Relaxed structures: P-3m1 La2O2S(0001) on P-3m1 La2O2Se(0001)

1 cell of La2O2S(0001) on 1 of La2O2Se(0001), with [1-210] along [11-20]; the film is strained by +0.8% and +0.8% in the plane and −0.6% along its normal. The learned potential PET-MAD placed the film on the substrate, for up to three pairs of terminations. DFT then relaxed up to 6 Å on each side of the interface, with the rest of the substrate held and the rest of the film rigid, and the same atoms of each slab alone.

The interface (12 La, 12 O, 3 S and 3 Se atoms), relaxed in r2SCAN+rVV10:
30
Lattice="4.074 0 0 -2.037 3.5282 0 0 0 53.76" pbc="T T F"
O -0.002 2.351 6.745
La 2.034 1.176 7.29
Se -0.001 0.003 9.37
La 0 2.352 11.443
O 2.037 1.176 12.074
O 0 2.352 13.844
La 2.037 1.176 14.474
Se 0 0 16.535
La 0 2.352 18.596
O 2.037 1.176 19.226
O 0 2.352 20.996
La 2.037 1.177 21.629
Se -2.035 3.527 23.686
La 0.002 2.351 25.745
O 2.04 1.175 26.376
O 0.004 2.35 28.145
La 2.04 1.175 28.775
S -2.033 3.526 30.707
La 0.004 2.35 32.638
O 2.042 1.174 33.267
O 0.005 2.35 35.041
La 2.042 1.174 35.668
S -2.032 3.526 37.599
La 0.005 2.35 39.531
O 2.042 1.174 40.157
O 0.005 2.35 41.931
La 2.041 1.166 42.555
S 2.039 3.522 44.503
La 0.005 2.343 46.46
O 2.042 1.167 47.016

The strained slab of P-3m1 La2O2S(0001) alone (6 La, 6 O and 3 S atoms), relaxed in r2SCAN+rVV10:
15
Lattice="4.074 0 0 -2.037 3.5282 0 0 0 32" pbc="T T F"
O 0.006 2.349 6.612
La 2.044 1.175 7.17
S -2.03 3.526 9.105
La 0.008 2.35 11.037
O 2.045 1.174 11.668
O 0.008 2.35 13.442
La 2.045 1.174 14.069
S -2.029 3.526 16
La 0.008 2.35 17.931
O 2.045 1.174 18.559
O 0.008 2.35 20.332
La 2.045 1.166 20.956
S -2.031 3.522 22.904
La 0.008 2.343 24.861
O 2.046 1.167 25.417
